Relaxed surfaces of Y2HfO5 (P-1)

Miller indices refer to the conventional cell with roughly a = 6.5 Å, b = 9.0 Å, c = 8.2 Å, alpha = 68.3°, beta = 74.9°, gamma = 89.1°. A slab's termination, or an adsorbate's site, needn't be the most stable one. Unless it was free, the lattice is the bulk crystal's, which may come from another functional.

A (-112) slab (16 Hf, 80 O and 32 Y atoms), relaxed in r2SCAN:
128
Lattice="11.2258 0 0 -0.1191 12.7402 0 0 0 26.9468" pbc="T T F"
O 2.5 4.802 7.944
O 4.761 7.802 7.956
O 0.989 8.264 8.04
O 2.67 11.021 8.107
O 6.394 11.194 8.081
O 10.29 5.048 8.323
O 8.043 1.58 8.365
O 4.977 1.506 8.514
Y 8.59 3.703 8.618
O 6.552 4.895 8.572
Y 2.742 6.937 8.623
O 8.102 7.6 8.589
O 10.733 2.562 8.697
Y 4.603 9.988 8.687
Y 4.38 3.824 8.822
Y 10.383 7.156 8.835
Hf 6.597 0.293 8.919
Hf 0.889 4.053 9.05
Y 3.056 0.375 9.1
Hf 6.212 6.916 9.067
Hf 1.218 9.99 9.091
Y 10.188 0.577 9.164
Y 8.053 9.845 9.2
O 0.718 12.186 9.445
O 2.485 2.68 9.462
O 10.309 9.396 9.49
O 8.385 12.006 9.662
O 1.059 5.958 9.878
O 2.826 8.971 9.881
O 4.299 6.02 9.953
O 6.169 9.022 9.977
O 4.487 11.825 10.098
O 6.554 0.66 10.914
O 8.512 3.602 10.855
O 4.734 3.675 11.003
O 6.541 6.648 11.084
O 9.97 7.047 11.066
O 0.54 3.504 11.215
O 0.804 10.139 11.21
O 2.832 0.668 11.313
O 10.331 0.792 11.396
O 8.527 9.874 11.494
Hf 10.385 8.957 11.669
Y 6.483 2.661 11.821
Y 2.808 2.835 11.755
Y 0.982 12.222 11.803
Y 8.079 12.226 11.848
Y 8.32 5.77 11.94
Hf 4.739 5.705 11.962
Hf 10.008 2.769 12.07
Y 0.699 5.728 12.054
Y 2.702 9.049 12.097
Hf 4.548 12.34 12.086
Y 6.614 8.785 12.17
O 2.819 5.02 12.361
O 4.519 7.761 12.499
O 0.92 7.855 12.508
O 6.173 11.159 12.526
O 2.941 11.167 12.638
O 8.185 1.819 12.935
O 6.449 4.672 12.906
O 10.008 4.733 12.904
O 4.951 1.462 12.953
O 8.093 7.405 13.332
O 10.406 9.515 13.615
O 10.433 2.36 14.012
O 2.441 2.718 13.994
O 0.824 12.247 14.041
O 8.49 12.187 14.043
O 4.332 5.753 14.309
O 1.1 5.761 14.421
O 6.353 9.065 14.439
O 2.754 9.158 14.448
O 4.454 11.9 14.586
Y 4.571 7.871 14.85
Y 0.659 8.134 14.777
Hf 8.61 1.411 14.877
Hf 2.725 4.58 14.861
Y 6.574 11.192 14.893
Y 10.179 11.149 15.007
Hf 2.534 11.215 14.985
Y 0.909 1.518 15.125
Y 6.292 4.698 15.144
Y 10.42 4.694 15.098
Y 4.584 1.344 15.192
Hf 8.114 7.963 15.277
O 9.972 7.046 15.452
O 8.287 3.388 15.55
O 4.56 3.512 15.634
O 6.852 0.676 15.731
O 6.469 6.781 15.737
O 2.658 0.505 15.944
O 8.529 9.873 15.881
O 0.732 10.272 15.863
O 0.839 3.519 16.033
O 10.106 0.578 16.092
O 2.786 5.095 16.849
O 1.104 7.898 16.97
O 2.974 10.899 16.994
O 4.447 7.949 17.066
O 6.214 10.962 17.069
O 10.114 4.913 17.285
O 4.908 1.5 17.485
O 6.555 4.734 17.502
O 8.19 7.524 17.457
Y 10.446 7.075 17.747
Y 8.43 3.602 17.782
Y 4.336 3.805 17.847
Hf 6.503 0.126 17.897
Hf 6.055 6.93 17.856
Hf 1.061 10.004 17.88
Hf 0.795 3.886 18.027
Y 3.012 0.356 18.124
Y 8.116 9.764 18.112
Y 10.028 0.476 18.329
O 7.885 1.618 18.25
Y 2.67 6.932 18.26
Y 4.531 9.983 18.323
O 2.415 2.674 18.433
O 10.397 9.319 18.358
O 0.721 12.025 18.375
O 10.575 2.599 18.582
O 8.209 11.872 18.623
O 4.603 5.898 18.839
O 0.879 5.726 18.866
O 6.284 8.655 18.907
O 2.512 9.117 18.991
O 4.773 12.118 19.002

A (031) slab (16 Hf, 80 O and 32 Y atoms), relaxed in r2SCAN with the first 60 atoms held:
128
Lattice="6.4399 0 0 0.0015 22.0893 0 0 0 26.6697" pbc="T T F"
O 5.764 2.484 11.034
O 5.899 9.77 11.032
O 5.54 21.19 10.995
O 2.516 8.398 11.128
O 2.974 19.14 11.143
O 5.982 6.72 11.173
O 2.592 15.723 11.273
O 5.42 17.657 11.576
Y 1.663 21.098 11.572
Hf 1.49 2.449 11.654
Hf 4.562 8.175 11.655
Y 4.784 11.767 11.699
Y 1.602 6.381 11.791
Y 4.706 15.616 11.846
Y 1.232 17.474 11.759
Y 5.075 4.524 11.878
Y 1.524 10.231 11.938
Hf 1.746 13.823 11.982
Hf 4.817 19.549 11.983
Y 4.645 0.9 12.064
O 0.888 4.34 12.06
O 3.716 6.275 12.363
O 3.334 2.857 12.493
O 3.791 13.599 12.508
O 0.326 15.277 12.464
O 0.767 0.808 12.642
O 0.408 12.228 12.605
O 0.544 19.513 12.602
O 3.78 10.121 12.68
O 3.481 21.196 12.954
O 5.018 8.195 13.716
O 1.291 6.494 14.028
O 4.72 19.271 13.99
O 1.516 9.878 14.067
O 1.651 17.163 14.065
O 5.164 4.445 14.176
O 1.733 14.114 14.206
O 4.708 15.792 14.161
O 4.782 1.027 14.306
O 1.17 2.962 14.609
Y 3.853 6.402 14.605
Hf 3.682 9.843 14.687
Hf 0.314 15.568 14.688
Y 0.536 19.161 14.732
Y 3.423 2.778 14.792
Y 3.793 13.775 14.824
Y 0.456 0.921 14.879
Y 0.827 11.917 14.911
Hf 0.568 4.853 15.016
Y 3.715 17.624 14.971
Hf 3.937 21.216 15.015
Y 0.397 8.294 15.097
O 3.079 11.734 15.093
O 5.907 13.668 15.397
O 2.516 0.582 15.497
O 5.526 10.251 15.526
O 5.983 20.993 15.541
O 2.734 4.818 15.635
O 2.6 19.621 15.638
O 2.959 8.201 15.675
O 0.302 15.666 7.75
O 0.37 4.755 7.935
O 3.402 13.706 8.044
O 0.506 0.994 8.124
O 3.692 2.381 8.14
O 3.728 17.177 8.142
O 0.407 8.149 8.228
O 0.726 11.602 8.241
O 3.746 21.463 8.171
O 3.347 10.247 8.359
Y 5.846 13.688 8.536
Y 2.576 4.332 8.602
Hf 2.456 0.8 8.738
Y 5.832 2.906 8.781
Y 5.573 10.053 8.782
Hf 5.696 17.026 8.797
Y 5.84 21.168 8.792
Y 2.487 8.321 8.908
Hf 2.586 12.133 8.926
Y 2.391 15.596 8.897
O 5.246 19.107 8.931
Y 2.994 19.166 8.907
Hf 6.147 6.398 9.066
O 4.542 7.833 9.383
O 1.516 20.88 9.372
O 4.637 4.842 9.528
O 1.177 17.55 9.509
O 1.751 6.213 9.567
O 4.824 12.045 9.597
O 1.58 2.879 9.689
O 5.046 15.378 9.742
O 1.247 13.793 9.892
O 2.776 0.836 10.736
O 2.535 11.836 10.945
O 5.964 17.555 15.725
O 5.722 6.466 15.934
O 0.813 15.598 16.777
O 3.453 14.013 16.928
O 0.477 4.423 16.98
O 0.307 1.089 17.103
O 3.861 2.46 17.142
O 3.675 17.346 17.072
O 0.882 11.841 17.161
O 0.543 8.512 17.297
O 3.957 21.559 17.287
Hf 2.351 0.904 17.604
O 3.254 10.284 17.738
Hf 5.913 17.258 17.744
Y 5.506 10.226 17.762
Y 6.108 13.795 17.773
Y 6.013 21.07 17.762
Y 2.666 4.396 17.889
Hf 6.041 6.502 17.931
Y 2.659 8.224 17.878
Hf 2.803 12.365 17.873
Y 2.926 19.338 17.888
Y 5.922 2.97 18.068
Y 2.654 15.703 18.134
O 5.152 19.144 18.311
O 1.333 17.789 18.428
O 1.652 21.242 18.441
O 4.806 4.921 18.53
O 1.551 6.308 18.546
O 4.753 7.928 18.499
O 4.771 12.214 18.528
O 5.097 15.685 18.625
O 1.687 2.547 18.735
O 1.757 13.725 18.92

A (010) slab (8 Hf, 40 O and 16 Y atoms), relaxed in r2SCAN:
64
Lattice="6.4399 0 0 2.1918 7.9916 0 0 0 32.5892" pbc="T T F"
O 0.901 1.053 8.153
Y 6.344 2.944 8.269
O 4.658 1.729 8.673
O 1.913 3.432 8.94
O 5.918 7.328 8.954
Hf 2.719 1.127 9.12
Y 8.048 7.85 9.573
O 5.98 3.848 10.202
O 3.798 7.778 10.379
Y 5.262 6.002 10.592
O 7.554 5.97 10.703
O 2.933 2.095 10.874
Hf 1.704 4.042 10.858
O 5.649 0.681 11.627
O 3.537 4.688 11.615
Y 4.844 2.771 11.906
Y 1.766 0.846 12.313
O 0.854 2.967 12.441
O 5.317 6.816 12.661
Hf 7.16 7.554 13.226
O 3.658 1.438 13.465
O 7.747 5.67 13.653
Y 3.548 5.502 13.81
O 2.859 7.752 13.828
O 4.926 3.715 13.971
Y 7.033 3.835 14.546
O 4.857 0.074 15.185
O 2.653 3.738 15.253
Hf 4.09 2.225 15.364
Y 0.665 0.221 15.932
O 6.131 2.233 15.941
O 3.976 6.095 16.032
O 2.732 0.982 16.557
O 7.017 4.843 16.648
Y 6.042 6.855 16.657
Hf 2.617 4.851 17.225
O 4.054 3.338 17.336
O 8.291 7.003 17.404
Y 6.115 3.242 18.043
O 1.782 3.362 18.618
Y 3.16 1.574 18.779
O 6.041 7.317 18.761
O 5.4 1.407 18.937
O 3.049 5.639 19.125
Hf 8.179 7.514 19.363
O 1.391 0.261 19.929
O 5.854 4.11 20.148
Y 4.942 6.231 20.277
Y 1.863 4.306 20.683
O 3.171 2.389 20.974
O 7.498 6.396 20.962
Hf 5.003 3.035 21.732
O 3.774 4.981 21.715
O 5.593 1.106 21.886
Y 1.446 1.074 21.997
O 5.101 7.29 22.21
O 7.168 3.229 22.387
Y 7.292 7.218 23.016
Hf 3.989 5.95 23.469
O 4.794 3.645 23.65
O 2.981 7.741 23.635
O 2.05 5.348 23.916
Y 6.804 4.133 24.32
O 5.807 6.024 24.436

A (-112) slab (24 Hf, 120 O and 48 Y atoms), relaxed in r2SCAN with the first 64 atoms held:
192
Lattice="11.2258 0 0 -0.1191 12.7402 0 0 0 32.9804" pbc="T T F"
O 10.36 9.378 13.684
O 10.422 2.379 13.992
O 0.797 12.168 14.025
O 8.442 12.211 14.044
O 2.533 2.732 14.054
O 4.464 5.824 14.254
O 6.377 9.144 14.39
O 1.134 5.677 14.482
O 2.711 9.098 14.518
O 4.358 11.881 14.51
Hf 2.897 4.629 14.734
Y 4.658 7.906 14.808
Y 0.599 8.081 14.829
Y 6.543 11.29 14.824
Y 10.143 11.15 14.933
Y 0.901 1.509 15.031
Hf 8.624 1.462 14.971
Hf 2.42 11.198 14.993
Y 4.501 1.37 15.139
Y 10.445 4.578 15.135
Y 6.386 4.753 15.155
Hf 8.147 8.03 15.23
O 8.333 3.562 15.446
O 6.686 0.778 15.454
O 9.911 6.983 15.481
O 4.667 3.516 15.573
O 6.58 6.836 15.71
O 2.602 0.449 15.919
O 10.247 0.491 15.939
O 8.511 9.927 15.909
O 0.622 10.281 15.972
O 0.685 3.282 16.28
O 2.905 5.118 16.7
O 4.568 7.908 17.042
O 2.849 10.859 17.009
O 0.987 7.951 17.061
O 6.185 11.212 17.071
O 8.236 1.564 17.27
O 10.148 4.883 17.407
O 4.905 1.416 17.499
O 6.482 4.838 17.535
O 8.129 7.621 17.526
Hf 6.668 0.369 17.751
Y 8.43 3.646 17.825
Y 4.37 3.821 17.846
Y 10.315 7.03 17.841
Y 2.689 6.89 17.949
Hf 6.191 6.938 18.009
Hf 1.051 9.942 17.988
Y 4.553 9.989 18.048
Y 2.991 0.318 18.151
Y 10.157 0.493 18.172
Hf 0.693 3.77 18.246
Y 8.153 9.85 18.156
O 2.456 2.723 18.498
O 10.338 9.258 18.471
O 0.759 12.042 18.462
O 8.32 11.996 18.59
O 10.351 2.576 18.727
O 1.057 5.667 18.926
O 6.254 8.929 18.936
O 4.393 6.021 18.988
O 2.674 8.971 18.955
O 4.337 11.762 19.297
O 2.511 4.792 7.957
O 4.76 7.81 7.957
O 0.992 8.243 8.041
O 2.655 11.006 8.12
O 6.38 11.208 8.08
O 8.063 1.59 8.317
O 10.315 5.041 8.33
O 4.968 1.501 8.492
Y 8.6 3.712 8.619
O 6.559 4.904 8.553
Y 2.749 6.929 8.631
O 8.107 7.607 8.559
O 10.743 2.563 8.737
Y 4.598 9.994 8.698
Y 4.397 3.818 8.819
Y 10.375 7.153 8.826
Hf 6.611 0.32 8.894
Hf 6.226 6.922 9.048
Y 3.054 0.361 9.101
Y 10.184 0.576 9.145
Hf 0.909 4.048 9.078
Hf 1.201 9.961 9.1
Y 8.065 9.864 9.181
O 0.694 12.151 9.446
O 2.512 2.674 9.484
O 10.296 9.377 9.473
O 8.383 12.019 9.644
O 1.09 5.938 9.916
O 2.81 8.958 9.902
O 4.314 6.028 9.951
O 6.189 9.033 9.955
O 4.465 11.828 10.116
O 6.589 0.721 10.868
O 8.511 3.62 10.851
O 4.759 3.697 11.001
O 9.972 7.025 11.046
O 6.566 6.661 11.067
O 0.571 3.484 11.246
O 0.751 10.082 11.23
O 2.768 0.639 11.315
O 10.313 0.787 11.389
O 8.546 9.914 11.497
Hf 10.345 8.91 11.702
Y 2.868 2.799 11.762
Y 0.933 12.181 11.766
Y 8.07 12.291 11.838
Y 6.486 2.659 11.866
Hf 4.802 5.722 11.942
Y 8.335 5.777 11.968
Hf 9.989 2.773 12.059
Y 0.719 5.686 12.087
Y 6.623 8.833 12.134
Y 2.661 8.998 12.119
Hf 4.467 12.304 12.11
O 2.874 4.996 12.441
O 4.537 7.797 12.476
O 6.16 11.206 12.494
O 0.895 7.803 12.564
O 2.872 11.109 12.61
O 4.848 1.466 12.878
O 6.48 4.7 12.889
O 10.033 4.736 12.918
O 8.193 1.846 12.959
O 8.122 7.494 13.273
O 6.694 0.905 19.707
O 6.622 6.553 20.022
O 4.782 3.664 20.063
O 8.336 3.699 20.092
O 9.967 6.933 20.102
O 2.695 0.596 20.417
O 0.598 10.031 20.371
O 10.278 0.602 20.505
O 0.716 3.403 20.539
O 8.537 9.934 20.486
Y 8.074 12.307 20.847
Y 2.871 2.714 20.893
Hf 4.826 5.626 20.922
Hf 10.23 8.835 20.87
Y 0.81 12.142 20.861
Y 6.481 2.622 21.012
Hf 10.013 2.677 21.039
Y 8.33 5.741 21.114
Y 6.627 8.849 21.142
Y 0.721 5.6 21.218
Y 2.538 8.958 21.214
Hf 4.352 12.229 21.279
O 6.15 11.226 21.483
O 4.502 7.612 21.591
O 3.018 4.915 21.734
O 0.822 7.761 21.665
O 2.72 11.058 21.75
O 4.843 1.375 21.934
O 8.25 1.738 21.913
O 10.057 4.703 21.98
O 6.304 4.779 22.129
O 8.226 7.678 22.112
O 10.231 9.312 22.865
O 10.501 2.371 23.03
O 8.507 12.106 23.026
O 2.5 2.461 23.065
O 0.661 12.181 23.078
O 6.314 9.121 23.336
O 1.077 5.725 23.496
O 2.777 8.988 23.535
O 4.401 11.763 23.507
Y 4.632 7.824 23.835
Y 6.631 11.276 23.799
Hf 8.59 1.477 23.933
Hf 2.681 4.351 23.902
Y 0.536 8.039 23.88
Hf 2.27 11.178 23.88
Hf 8.205 8.079 24.087
Y 4.441 1.246 24.155
Y 10.419 4.581 24.162
O 4.073 5.837 24.243
Y 0.84 1.47 24.349
Y 10.099 11.145 24.282
O 6.709 0.792 24.422
O 8.256 3.496 24.428
Y 6.216 4.688 24.361
O 9.847 6.898 24.488
O 4.501 3.358 24.65
O 6.752 6.809 24.664
O 2.598 0.156 24.939
O 8.316 9.931 24.901
O 0.815 10.133 24.86
O 10.056 0.59 25.023
O 1.079 3.607 25.023
